Relaxed structures from a DFT study of one Ar atom in amorphous sp²-bonded BN

They can include metastable forms, forms that only their symmetry keeps from distorting, and reference structures, such as a clean host or a free molecule. Many lattices were held, and may come from another functional. Learned potentials proposed many of the starting structures, and made any amorphous part.

A cell of the film (66 B and 66 N atoms), relaxed in r2SCAN+rVV10:
132
Lattice="10.9926 0.2315 -0.1493 0.2331 10.9581 -0.2662 -0.1488 -0.2657 10.8609" pbc="T T T"
N 10.69 7.452 -0.053
B 9.336 7.91 -0.005
B 8.077 1.866 0.145
N 8.091 7.147 0.144
B 8.887 10.51 0.302
B 0.128 5.815 0.413
N 3.781 8.851 0.643
B 3.018 3.279 0.706
N 7.773 4.632 0.745
B 5.196 8.61 0.665
B 3.022 0.861 0.792
N 3.872 2.087 0.815
B 7.996 6.044 1.081
N 7.847 2.194 1.507
N 3.262 4.385 1.585
B 6.714 10.504 1.616
N 8.165 10.719 1.585
B 5.012 2.03 1.727
N 0.865 5.594 1.662
N 6.103 9.136 1.725
B 3.115 9.607 1.692
B 7.882 3.586 1.802
B 2.332 5.482 1.821
N 5.549 0.655 1.946
N 3.109 0.067 1.994
N 2.875 6.667 2.413
B 8.102 1.122 2.456
B 4.459 4.309 2.45
N 8.356 6.289 2.473
B 4.29 0.488 2.728
N 2.269 9.055 2.677
N 5.12 3.04 2.782
B 1.934 7.691 2.802
B 4.22 6.728 2.882
B 9.085 5.128 2.992
N 4.958 5.511 3.007
B 0.309 6.07 3.01
B 6.102 8.517 3.019
N 8.444 3.866 3.084
N 10.41 5.324 3.448
N 4.815 7.92 3.456
B 7.599 6.856 3.552
N 0.796 7.284 3.616
N 8.528 1.436 3.812
B 8.994 2.831 3.917
N 7.308 8.304 3.852
N 4.419 1.103 4.048
B 2.254 9.713 3.961
B 5.073 2.407 4.152
B 5.533 5.558 4.36
N 3.617 9.954 4.488
N 6.868 5.919 4.556
B 4.172 8.55 4.585
N 1.017 9.576 4.715
B 10.421 4.692 4.751
B 0.538 8.209 4.755
B 4.383 0.005 4.942
N 10.018 3.265 4.856
B 8.911 0.698 5.047
B 7.682 8.215 5.256
N 10.323 0.881 5.504
N 5.384 2.983 5.481
N 4.57 5.355 5.489
N 8.634 7.103 5.517
B 0.656 10.675 5.636
B 10.699 2.285 5.669
B 7.761 5.92 5.657
N 5.673 10.863 5.691
B 10.007 6.933 5.783
N 4.055 7.857 5.818
N 10.454 5.533 5.901
N 10.966 8.022 5.885
B 6.964 10.285 5.858
N 8.049 0.026 6.014
B 4.529 4.042 6.049
B 3.882 6.424 6.148
N 7.055 8.9 6.356
N 0.775 2.453 6.734
N 8.101 5.014 6.703
B 5.818 2.351 6.764
B 9.531 4.853 6.813
N 1.38 0.019 6.933
B 4.407 8.677 6.955
B 8.805 10.938 7.141
B 4.588 0.166 7.168
N 3.68 3.749 7.222
B 2.48 9.899 7.178
N 2.964 6.156 7.265
B 0.581 8.084 7.301
N 3.931 10.043 7.279
B 1.53 1.378 7.352
N 1.961 8.569 7.416
N 4.772 1.552 7.532
N 6.958 2.845 7.556
B 0.553 3.617 7.622
B 6.648 8.25 7.641
B 2.755 4.761 7.694
B 3.633 2.393 7.802
B 7.626 4.139 7.75
N 10.152 4.067 7.819
N 5.27 7.983 7.909
N 9.097 9.708 7.868
B 2.669 7.411 8.003
N 8.738 1.121 8.295
N 2.476 1.728 8.407
N 1.528 4.357 8.408
B 10.424 9.615 8.444
N 10.89 8.183 8.473
B 7.694 2.074 8.587
N 7.494 7.968 8.77
B 8.529 8.912 8.954
N 11.007 10.77 9.045
N 8.198 4.558 9.093
B 9.695 4.569 9.089
B 4.735 7.662 9.209
N 3.285 7.567 9.308
B 9.486 0.541 9.457
B 2.084 1.695 9.773
B 1.119 3.999 9.777
N 7.463 2.453 9.969
B 0.316 7.912 10.039
B 1.206 10.295 10.033
N 10.766 4.748 10.098
B 6.992 7.441 10.074
B 7.666 3.856 10.25
N 5.589 7.631 10.375
B 2.754 8.319 10.421
N 1.38 8.881 10.446
N 8.998 9.036 10.385
N 1.912 2.997 10.501
N 1.903 0.442 10.582
N 8.815 0.51 10.713

A cell of the film with one added Ar (1 Ar, 66 B and 66 N atoms), relaxed in r2SCAN+rVV10:
133
Lattice="10.9926 0.2315 -0.1493 0.2331 10.9581 -0.2662 -0.1488 -0.2657 10.8609" pbc="T T T"
N 10.695 7.447 -0.054
B 9.342 7.909 -0.003
B 8.079 1.868 0.148
N 8.094 7.149 0.145
B 8.891 10.511 0.305
B 0.132 5.81 0.415
N 3.782 8.834 0.642
B 3.028 3.275 0.699
N 7.777 4.634 0.749
B 5.199 8.603 0.662
B 3.045 0.85 0.776
N 3.884 2.083 0.811
B 7.998 6.048 1.084
N 7.851 2.197 1.51
N 3.26 4.378 1.585
B 6.718 10.502 1.616
N 8.169 10.72 1.589
B 5.019 2.03 1.728
N 0.86 5.585 1.667
N 6.104 9.134 1.722
B 3.119 9.596 1.686
B 7.877 3.588 1.808
B 2.329 5.475 1.824
N 3.127 0.054 1.978
N 5.558 0.657 1.951
Ar 0.381 2.021 2.252
B 4.458 4.307 2.45
N 2.87 6.662 2.414
B 8.096 1.125 2.462
N 8.356 6.294 2.476
B 4.295 0.485 2.724
N 2.264 9.052 2.67
N 5.123 3.039 2.782
B 1.928 7.687 2.799
B 4.217 6.727 2.879
B 9.076 5.129 2.999
N 4.957 5.51 3.004
B 0.304 6.063 3.015
B 6.099 8.518 3.017
N 8.423 3.872 3.095
N 10.403 5.317 3.454
N 4.811 7.92 3.452
B 7.598 6.862 3.554
N 0.789 7.281 3.615
N 8.502 1.443 3.824
B 8.959 2.839 3.938
N 7.303 8.31 3.852
N 4.412 1.103 4.045
B 2.247 9.711 3.953
B 5.073 2.405 4.152
B 5.532 5.56 4.357
N 3.609 9.953 4.482
N 6.866 5.924 4.557
B 4.168 8.55 4.581
N 1.009 9.578 4.706
B 10.403 4.693 4.761
B 0.532 8.211 4.751
B 4.376 0.002 4.937
N 9.98 3.272 4.882
B 8.898 0.703 5.051
B 7.68 8.22 5.256
N 10.314 0.883 5.498
N 5.39 2.983 5.479
N 4.57 5.356 5.484
N 8.631 7.108 5.514
B 0.648 10.677 5.627
B 10.681 2.289 5.673
B 7.756 5.926 5.66
N 5.666 10.855 5.683
B 10.003 6.939 5.784
N 4.056 7.859 5.815
N 10.45 5.541 5.906
N 10.961 8.028 5.883
B 6.96 10.288 5.859
N 8.041 0.034 6.023
B 4.531 4.043 6.044
B 3.882 6.425 6.144
N 7.058 8.904 6.359
N 0.766 2.455 6.728
N 8.096 5.027 6.712
B 5.823 2.357 6.764
B 9.527 4.862 6.819
N 1.374 0.02 6.923
B 4.408 8.681 6.952
B 8.803 10.944 7.147
B 4.586 0.167 7.161
N 3.681 3.749 7.215
B 2.477 9.901 7.17
B 1.526 1.379 7.34
N 2.963 6.156 7.259
B 0.578 8.087 7.299
N 3.927 10.046 7.273
N 1.96 8.57 7.411
N 4.777 1.553 7.527
N 6.959 2.852 7.56
B 0.55 3.619 7.617
B 6.652 8.254 7.642
B 2.755 4.76 7.686
B 3.635 2.393 7.791
B 7.627 4.147 7.757
N 10.15 4.071 7.819
N 5.274 7.99 7.907
N 9.098 9.715 7.875
B 2.67 7.412 7.996
N 8.743 1.128 8.297
N 2.476 1.727 8.389
N 1.528 4.357 8.4
B 10.426 9.62 8.447
N 10.889 8.186 8.472
B 7.697 2.08 8.59
N 7.498 7.971 8.771
B 8.534 8.914 8.958
N 11.012 10.774 9.047
N 8.203 4.562 9.099
B 9.7 4.569 9.092
B 4.738 7.662 9.204
N 3.287 7.566 9.301
B 9.489 0.543 9.459
B 2.098 1.691 9.758
B 1.128 3.996 9.77
N 7.467 2.457 9.973
B 0.319 7.911 10.037
B 1.218 10.293 10.025
N 10.776 4.742 10.098
B 6.996 7.44 10.073
B 7.671 3.859 10.255
N 5.592 7.626 10.371
B 2.757 8.312 10.417
N 1.385 8.879 10.441
N 9.006 9.037 10.388
N 1.932 2.994 10.485
N 1.928 0.433 10.564
N 8.814 0.51 10.714

A cell of the film with one added Ar (1 Ar, 66 B and 66 N atoms), relaxed in r2SCAN+rVV10:
133
Lattice="10.9926 0.2315 -0.1493 0.2331 10.9581 -0.2662 -0.1488 -0.2657 10.8609" pbc="T T T"
N 10.701 7.449 -0.049
B 9.348 7.911 0.003
B 8.091 1.871 0.155
N 8.101 7.151 0.152
B 8.902 10.514 0.311
B 0.136 5.811 0.421
N 3.787 8.826 0.65
B 3.031 3.276 0.707
B 5.205 8.602 0.667
B 3.055 0.847 0.78
N 3.889 2.085 0.817
N 7.784 4.636 0.757
B 8.005 6.05 1.091
N 7.862 2.199 1.516
N 3.264 4.38 1.592
B 6.727 10.505 1.619
N 8.178 10.722 1.594
B 5.026 2.033 1.733
N 0.864 5.587 1.675
N 6.108 9.138 1.726
B 3.129 9.593 1.693
B 7.886 3.59 1.814
B 2.332 5.476 1.833
N 3.145 0.048 1.979
N 5.571 0.662 1.952
Ar 0.425 1.955 2.317
N 2.872 6.662 2.427
B 8.105 1.126 2.468
B 4.462 4.309 2.457
N 8.363 6.296 2.483
B 4.309 0.485 2.727
N 2.268 9.055 2.675
N 5.128 3.041 2.789
B 1.93 7.69 2.806
B 4.221 6.729 2.887
B 9.083 5.131 3.007
N 4.962 5.513 3.01
B 0.307 6.066 3.022
B 6.103 8.521 3.022
N 8.429 3.874 3.103
N 10.41 5.318 3.463
N 4.814 7.924 3.455
B 7.605 6.864 3.562
N 0.789 7.286 3.619
N 8.507 1.445 3.831
B 8.965 2.841 3.946
N 7.307 8.312 3.856
N 4.427 1.099 4.048
B 2.251 9.714 3.958
B 5.082 2.405 4.157
B 5.537 5.561 4.362
N 3.612 9.955 4.49
N 6.869 5.926 4.563
B 4.171 8.552 4.586
N 1.011 9.583 4.71
B 10.408 4.695 4.77
B 0.533 8.216 4.756
B 4.382 0.001 4.943
N 9.983 3.275 4.893
B 8.903 0.706 5.059
B 7.685 8.222 5.26
N 10.318 0.886 5.508
N 5.395 2.983 5.486
N 4.574 5.356 5.49
N 8.636 7.108 5.513
B 0.653 10.681 5.633
B 10.684 2.292 5.684
B 7.76 5.927 5.665
N 5.67 10.852 5.691
B 10.008 6.942 5.789
N 4.062 7.86 5.821
N 10.455 5.544 5.914
N 10.963 8.033 5.888
B 6.966 10.289 5.866
N 8.045 0.037 6.031
B 4.536 4.043 6.05
B 3.888 6.426 6.149
N 7.066 8.905 6.364
N 0.771 2.458 6.737
N 8.101 5.031 6.719
B 5.829 2.358 6.772
B 9.532 4.867 6.826
N 1.381 0.023 6.928
B 4.415 8.682 6.958
B 4.591 0.167 7.168
N 3.687 3.75 7.221
B 2.482 9.903 7.175
B 8.81 10.946 7.154
B 1.532 1.382 7.348
N 2.968 6.157 7.263
B 0.583 8.089 7.304
N 3.932 10.046 7.281
N 1.965 8.571 7.414
N 4.784 1.553 7.534
N 6.966 2.854 7.567
B 0.555 3.622 7.625
B 6.66 8.254 7.647
B 2.761 4.761 7.693
B 3.642 2.393 7.798
B 7.631 4.15 7.764
N 10.155 4.076 7.826
N 5.281 7.99 7.911
N 9.104 9.716 7.88
B 2.675 7.414 8
N 8.751 1.13 8.304
N 2.482 1.729 8.397
N 1.534 4.359 8.408
N 10.895 8.186 8.477
B 10.432 9.621 8.451
B 7.705 2.082 8.597
N 7.505 7.972 8.777
B 8.54 8.915 8.964
N 8.207 4.565 9.106
B 9.705 4.572 9.1
N 11.02 10.774 9.051
B 4.745 7.662 9.209
N 3.294 7.567 9.304
B 9.499 0.546 9.465
B 2.104 1.691 9.767
B 1.132 3.996 9.778
N 7.475 2.458 9.98
B 0.324 7.912 10.041
B 1.225 10.292 10.03
N 10.78 4.743 10.106
B 7.003 7.441 10.079
B 7.677 3.861 10.262
N 5.598 7.627 10.376
B 2.762 8.309 10.423
N 1.391 8.878 10.446
N 9.013 9.039 10.394
N 1.933 2.993 10.495
N 1.936 0.432 10.571
N 8.827 0.513 10.721

A cell of the film with one added Ar (1 Ar, 66 B and 66 N atoms), relaxed in r2SCAN+rVV10:
133
Lattice="10.9926 0.2315 -0.1493 0.2331 10.9581 -0.2662 -0.1488 -0.2657 10.8609" pbc="T T T"
N 10.709 7.458 -0.092
B 9.356 7.916 0.037
B 8.032 1.88 0.137
N 8.103 7.166 0.198
B 8.837 10.525 0.328
B 0.129 5.822 0.398
B 5.216 8.675 0.63
N 3.794 8.882 0.612
B 2.981 3.226 0.726
B 3.064 0.841 0.81
N 3.888 2.071 0.798
N 7.809 4.657 0.776
B 8.045 6.06 1.133
N 7.842 2.207 1.511
B 6.725 10.504 1.647
N 8.166 10.726 1.636
N 3.166 4.293 1.66
N 0.827 5.584 1.653
N 6.089 9.152 1.735
B 3.131 9.603 1.693
B 4.976 1.995 1.77
B 7.91 3.597 1.807
B 2.284 5.435 1.829
N 5.567 0.658 1.972
N 3.16 0.068 2.052
N 2.849 6.634 2.367
B 8.071 1.14 2.468
B 4.357 4.22 2.525
N 8.499 6.292 2.489
N 2.246 9.036 2.635
B 4.361 0.414 2.806
B 4.199 6.667 2.834
B 1.915 7.672 2.754
N 4.985 2.934 2.881
B 9.171 5.1 2.987
N 4.904 5.432 2.997
B 0.311 6.045 3.012
B 6.101 8.471 2.994
N 8.472 3.868 3.087
N 4.812 7.845 3.41
N 10.497 5.24 3.47
B 7.779 6.845 3.645
N 0.778 7.281 3.59
N 8.46 1.454 3.837
N 7.302 8.306 3.815
B 8.962 2.831 3.942
B 2.216 9.681 3.932
N 4.618 0.898 4.195
B 5.091 2.301 4.236
B 5.505 5.548 4.333
N 6.841 5.877 4.515
N 3.565 9.857 4.476
B 4.158 8.45 4.553
B 0.49 8.224 4.706
N 0.955 9.591 4.665
B 10.446 4.641 4.774
B 4.608 10.761 4.794
N 9.971 3.245 4.902
B 8.814 0.719 5.068
N 8.682 6.976 5.156
B 7.779 8.179 5.155
N 10.224 0.858 5.54
N 5.403 2.988 5.487
N 4.567 5.37 5.483
B 7.75 5.863 5.58
B 10.038 6.883 5.632
B 0.58 10.664 5.619
B 10.629 2.26 5.715
N 4.131 7.875 5.833
N 10.879 8.036 5.833
N 10.494 5.526 5.898
B 6.986 10.139 5.934
N 5.524 10.295 5.941
B 4.509 4.054 6.015
N 7.893 0.118 6.06
B 3.934 6.459 6.184
N 7.385 8.811 6.36
N 8.114 5.127 6.737
N 0.721 2.428 6.759
B 5.823 2.429 6.792
B 9.546 4.916 6.833
B 4.609 8.941 6.806
N 1.296 -0.001 6.925
N 3.634 3.728 7.149
B 2.387 9.882 7.184
B 4.494 0.149 7.261
N 3.017 6.162 7.296
B 0.525 8.073 7.254
N 1.906 8.526 7.339
B 8.47 0.144 7.429
B 1.486 1.351 7.354
N 3.786 10.106 7.374
N 4.788 1.538 7.456
N 6.902 2.982 7.598
B 0.539 3.612 7.627
B 6.836 8.245 7.621
B 3.612 2.376 7.727
B 2.75 4.765 7.671
N 10.144 4.106 7.821
B 7.614 4.254 7.785
N 5.443 8.258 7.838
B 2.722 7.474 7.943
N 9.036 9.987 8.112
N 8.7 1.28 8.262
N 2.479 1.705 8.373
N 1.532 4.349 8.397
N 10.821 8.236 8.426
B 10.447 9.675 8.456
B 7.665 2.2 8.608
N 7.636 7.913 8.77
N 8.21 4.62 9.12
B 9.706 4.597 9.099
B 4.849 7.902 9.105
B 8.549 8.947 9.054
N 11.013 10.806 9.065
N 3.407 7.762 9.191
B 9.323 0.411 9.365
B 2.117 1.671 9.758
B 1.126 3.982 9.769
N 7.434 2.521 9.996
Ar 4.827 4.737 9.973
B 0.317 7.923 9.993
B 1.223 10.307 10.017
N 10.783 4.748 10.092
B 7.051 7.475 10.082
B 7.681 3.907 10.281
N 5.663 7.802 10.309
B 2.806 8.381 10.347
N 1.402 8.872 10.378
N 1.915 2.967 10.481
N 9.005 9.043 10.459
N 1.955 0.418 10.588
N 8.663 0.474 10.661

A cell of the film with one added Ar (1 Ar, 66 B and 66 N atoms), relaxed in r2SCAN+rVV10:
133
Lattice="10.9926 0.2315 -0.1493 0.2331 10.9581 -0.2662 -0.1488 -0.2657 10.8609" pbc="T T T"
N 8.987 0.781 -0.132
N 10.691 7.454 -0.05
B 9.336 7.912 -0.001
N 8.095 7.144 0.147
B 8.104 1.876 0.154
B 8.888 10.512 0.306
B 0.13 5.816 0.414
N 3.789 8.843 0.638
B 3.028 3.274 0.71
B 5.202 8.586 0.659
B 3.023 0.857 0.799
N 3.881 2.078 0.833
N 7.775 4.636 0.751
B 8 6.047 1.087
N 7.835 2.196 1.51
N 3.265 4.381 1.586
B 6.705 10.494 1.645
N 8.152 10.724 1.583
N 0.866 5.592 1.662
N 6.112 9.116 1.714
B 3.119 9.598 1.685
B 5.01 2.021 1.763
B 7.876 3.589 1.806
B 2.333 5.478 1.82
N 3.102 0.06 1.995
N 5.54 0.644 2.034
N 2.875 6.663 2.412
B 8.088 1.124 2.461
B 4.462 4.312 2.451
N 8.361 6.292 2.478
N 2.268 9.048 2.669
B 4.255 0.496 2.77
N 5.121 3.047 2.794
B 1.933 7.685 2.8
B 4.221 6.727 2.878
B 9.087 5.127 2.995
N 4.963 5.513 3.003
B 0.311 6.066 3.011
B 6.105 8.509 3.014
N 8.441 3.867 3.087
N 10.413 5.319 3.449
N 4.818 7.916 3.452
B 7.603 6.858 3.556
N 0.796 7.28 3.617
N 8.521 1.437 3.815
B 8.988 2.83 3.92
N 7.309 8.306 3.853
B 2.251 9.709 3.949
N 4.337 1.153 4.08
B 5.048 2.429 4.169
B 5.533 5.564 4.358
N 3.622 9.955 4.464
N 6.869 5.921 4.558
B 4.174 8.552 4.575
N 1.02 9.574 4.71
B 10.42 4.69 4.753
B 0.54 8.207 4.755
B 4.364 0.024 4.937
N 10.014 3.263 4.858
B 8.908 0.697 5.048
B 7.678 8.216 5.259
N 10.322 0.878 5.5
N 5.402 3.009 5.484
N 4.565 5.366 5.483
N 8.633 7.106 5.522
B 0.656 10.675 5.629
B 10.697 2.284 5.668
B 7.76 5.921 5.66
N 5.677 10.871 5.659
B 10.005 6.934 5.786
N 4.049 7.863 5.81
N 10.452 5.533 5.902
N 10.966 8.023 5.885
B 6.96 10.284 5.851
N 8.048 0.023 6.018
B 4.532 4.057 6.05
B 3.872 6.431 6.14
N 7.046 8.9 6.358
N 0.772 2.453 6.734
N 8.099 5.011 6.702
B 5.822 2.366 6.76
B 9.529 4.851 6.813
N 1.38 0.021 6.925
B 4.409 8.679 6.946
B 4.58 0.176 7.127
B 8.804 10.93 7.145
N 3.678 3.76 7.218
B 2.482 9.901 7.165
N 3.932 10.048 7.247
B 1.529 1.377 7.348
N 2.954 6.162 7.256
B 0.581 8.086 7.302
N 1.961 8.574 7.415
N 4.759 1.562 7.492
N 6.958 2.847 7.569
B 0.551 3.616 7.622
B 6.647 8.239 7.64
B 2.75 4.767 7.689
B 3.627 2.4 7.784
B 7.626 4.147 7.759
N 10.15 4.067 7.82
N 5.266 7.98 7.906
N 9.093 9.7 7.872
B 2.665 7.414 7.998
N 8.745 1.113 8.299
N 2.478 1.728 8.4
N 1.528 4.357 8.406
B 10.421 9.611 8.447
N 10.891 8.179 8.474
B 7.713 2.079 8.59
N 7.498 7.943 8.764
B 8.526 8.898 8.954
N 11.012 10.764 9.043
N 8.201 4.577 9.095
B 9.699 4.577 9.089
B 4.733 7.64 9.203
N 3.281 7.559 9.304
B 9.497 0.54 9.463
Ar 5.932 10.754 9.582
B 2.092 1.694 9.768
B 1.126 3.998 9.777
N 7.506 2.466 9.973
B 0.32 7.91 10.039
B 1.214 10.292 10.029
N 10.773 4.75 10.097
B 6.994 7.416 10.067
B 7.683 3.867 10.255
N 5.587 7.592 10.37
B 2.758 8.313 10.418
N 1.386 8.879 10.444
N 8.99 9.036 10.386
N 1.926 2.995 10.498
N 1.914 0.44 10.578

A cell of the film with one added Ar (1 Ar, 66 B and 66 N atoms), relaxed in r2SCAN+rVV10:
133
Lattice="10.9926 0.2315 -0.1493 0.2331 10.9581 -0.2662 -0.1488 -0.2657 10.8609" pbc="T T T"
N 8.845 0.784 -0.084
N 10.81 7.331 -0.024
N 8.185 7.303 0.123
N 9.835 9.354 0.104
B 7.864 1.817 0.188
B 9.531 7.945 0.233
B 0.177 5.693 0.367
B 9.098 10.53 0.486
B 5.255 8.725 0.641
N 3.814 8.897 0.635
B 3.11 3.263 0.663
N 7.716 4.681 0.686
B 3.094 0.877 0.824
N 3.962 2.07 0.797
B 7.994 6.12 0.997
N 7.688 2.225 1.529
N 3.297 4.338 1.581
N 0.899 5.464 1.643
N 8.161 10.731 1.649
B 3.109 9.613 1.702
B 6.739 10.485 1.684
B 5.024 1.988 1.79
B 7.804 3.63 1.768
B 2.359 5.433 1.781
N 6.102 9.134 1.794
N 5.559 0.625 2.034
N 3.13 0.085 2.057
N 2.881 6.647 2.33
N 8.339 6.296 2.414
B 7.988 1.157 2.465
B 4.426 4.243 2.514
N 2.21 9.03 2.639
B 4.324 0.42 2.825
B 1.929 7.651 2.757
N 5.027 2.949 2.885
B 9.079 5.137 2.923
B 4.199 6.684 2.87
N 8.425 3.886 3.023
B 0.352 5.989 2.966
N 4.909 5.455 3.059
B 6.078 8.471 3.059
N 10.393 5.304 3.397
B 7.56 6.783 3.514
N 4.78 7.868 3.474
N 0.838 7.185 3.614
N 8.435 1.481 3.788
B 8.964 2.833 3.836
N 7.297 8.215 3.865
B 2.15 9.636 3.95
N 4.526 0.934 4.204
B 5.046 2.32 4.239
B 5.515 5.537 4.391
N 6.875 5.823 4.523
N 3.488 9.862 4.505
B 4.115 8.466 4.611
N 10.053 3.184 4.718
B 10.448 4.598 4.654
N 0.905 9.472 4.718
B 0.53 8.07 4.785
B 4.515 10.791 4.796
B 8.772 0.757 5.013
B 7.785 8.136 5.227
N 10.197 0.824 5.483
N 5.346 2.992 5.496
N 8.653 6.947 5.521
B 10.696 2.209 5.555
N 4.591 5.394 5.554
B 7.78 5.767 5.613
B 0.514 10.578 5.629
B 10.027 6.742 5.78
N 10.47 5.331 5.864
N 10.974 7.836 5.928
N 4.102 7.891 5.896
N 5.45 10.34 5.926
B 6.925 10.269 5.88
N 7.775 0.312 5.997
B 4.5 4.07 6.06
B 3.944 6.477 6.258
N 7.351 8.956 6.3
N 0.81 2.379 6.577
N 8.115 4.765 6.601
B 9.54 4.558 6.724
B 5.719 2.353 6.769
B 4.596 8.968 6.832
N 1.196 -0.072 6.963
B 4.394 0.146 7.246
N 3.619 3.754 7.192
B 2.325 9.855 7.248
B 8.52 0.241 7.3
B 1.45 1.304 7.295
B 0.457 8.095 7.349
N 4.659 1.525 7.422
N 3.028 6.182 7.373
N 9.421 9.995 7.431
N 3.721 10.098 7.389
B 0.562 3.507 7.533
N 1.828 8.52 7.487
N 6.789 2.806 7.605
B 3.529 2.39 7.711
B 7.603 3.993 7.713
B 2.723 4.784 7.692
B 6.891 8.534 7.653
N 10.154 3.783 7.773
N 5.502 8.375 7.859
B 2.72 7.491 8.023
N 2.39 1.698 8.335
N 1.471 4.326 8.331
Ar 9.633 6.418 8.317
B 9.133 8.854 8.261
B 10.569 10.062 8.299
N 8.551 1.169 8.392
N 10.656 8.593 8.542
B 7.452 2.051 8.679
N 7.823 8.402 8.754
N 8.215 4.29 9.061
B 9.715 4.262 9.075
B 4.91 8.033 9.125
N 3.452 7.87 9.215
N 10.755 0.138 9.417
B 9.391 0.684 9.557
B 2.131 1.7 9.737
B 1.14 3.935 9.718
N 7.151 2.387 10.044
B 7.233 7.796 10.04
N 10.769 4.543 10.09
B 1.204 10.434 10.124
B 7.547 3.779 10.243
N 5.78 7.993 10.284
N 2.05 3.019 10.418
B 0.039 8.25 10.405
B 2.793 8.473 10.368
N 1.377 9.022 10.464
N 1.98 0.497 10.608

A cell of the film with one added Ar (1 Ar, 66 B and 66 N atoms), relaxed in r2SCAN+rVV10:
133
Lattice="10.9926 0.2315 -0.1493 0.2331 10.9581 -0.2662 -0.1488 -0.2657 10.8609" pbc="T T T"
N 8.95 0.852 -0.075
N 10.703 7.454 -0.125
B 9.377 7.971 0.011
B 7.992 1.891 0.196
N 8.088 7.253 0.151
B 0.127 5.812 0.329
B 8.935 10.581 0.401
N 3.751 8.938 0.643
B 3.03 3.296 0.666
N 7.803 4.676 0.724
B 5.144 8.638 0.712
B 3.038 0.907 0.803
N 3.897 2.115 0.777
B 8.008 6.103 1.091
N 3.252 4.393 1.548
N 7.775 2.235 1.556
N 0.874 5.613 1.575
B 6.698 10.523 1.639
N 8.151 10.758 1.644
B 5.005 2.044 1.722
B 2.336 5.506 1.746
B 3.08 9.674 1.696
B 7.878 3.633 1.809
N 6.087 9.159 1.755
N 5.53 0.667 1.932
N 3.081 0.133 2.027
N 2.872 6.698 2.33
B 4.421 4.301 2.439
B 8.054 1.165 2.506
N 8.401 6.327 2.477
B 4.289 0.492 2.737
N 2.268 9.081 2.684
N 5.065 3.027 2.8
B 4.207 6.732 2.834
B 1.939 7.713 2.761
B 0.341 6.066 2.937
B 9.136 5.151 2.953
N 4.918 5.506 2.974
B 6.092 8.512 3.039
N 8.474 3.896 3.08
N 10.479 5.295 3.373
N 4.803 7.904 3.441
N 0.809 7.273 3.576
B 7.712 6.875 3.667
N 8.507 1.464 3.854
B 9.021 2.841 3.9
N 7.263 8.322 3.912
B 2.267 9.687 3.987
N 4.468 1.047 4.071
B 5.071 2.374 4.16
B 5.487 5.533 4.319
N 6.814 5.87 4.525
N 3.626 9.916 4.526
B 4.19 8.51 4.598
B 10.499 4.652 4.665
B 0.53 8.169 4.736
N 1.02 9.527 4.729
B 4.657 10.904 4.691
N 10.113 3.227 4.778
B 8.923 0.701 5.07
N 8.611 6.98 5.304
B 7.621 8.158 5.302
N 10.348 0.851 5.488
N 5.391 2.941 5.478
N 4.537 5.297 5.451
B 10.773 2.244 5.601
B 7.741 5.763 5.567
B 0.667 10.627 5.641
B 10.005 6.855 5.69
N 5.715 10.759 5.703
N 10.466 5.467 5.827
N 4.125 7.799 5.823
N 10.928 7.971 5.869
B 7.026 10.239 5.905
B 4.534 3.997 6.036
N 8.085 0.023 6.065
B 3.903 6.374 6.143
N 7.113 8.85 6.468
N 8.121 4.798 6.552
B 5.794 2.28 6.746
N 0.851 2.403 6.666
B 9.556 4.683 6.687
N 1.402 -0.04 6.934
B 4.436 8.586 6.988
B 4.607 0.081 7.167
N 3.704 3.705 7.221
B 2.516 9.837 7.162
B 1.562 1.325 7.332
N 3.003 6.114 7.278
B 0.604 8.079 7.265
N 2.013 8.497 7.329
N 3.965 9.962 7.303
B 8.593 0.032 7.461
N 4.747 1.479 7.486
N 6.904 2.762 7.558
B 0.597 3.553 7.565
B 7.635 4.011 7.678
N 10.185 3.962 7.742
B 2.782 4.72 7.683
B 3.635 2.345 7.781
B 6.599 8.384 7.803
B 2.68 7.366 8.001
N 5.266 7.873 7.973
N 9.129 9.782 7.956
Ar 9.064 6.812 8.098
N 8.719 1.171 8.363
N 2.48 1.692 8.398
N 1.535 4.323 8.357
N 11.042 8.373 8.474
B 10.49 9.733 8.473
B 7.614 2.052 8.642
N 8.223 4.407 9.028
B 9.714 4.448 9.019
N 7.283 8.513 9.062
B 8.502 9.202 9.126
N 11.015 10.892 9.112
N 3.227 7.555 9.34
B 4.69 7.601 9.279
B 9.486 0.632 9.534
B 1.124 3.989 9.728
B 2.096 1.705 9.763
N 7.321 2.437 10.015
N 10.762 4.72 10.028
B 0.335 8.001 10.049
B 1.203 10.375 10.097
B 7.637 3.838 10.238
B 6.929 7.656 10.229
B 2.724 8.373 10.433
N 1.927 3.015 10.462
N 5.504 7.577 10.474
N 1.366 8.968 10.517
N 9.141 9.132 10.488
N 1.922 0.489 10.608
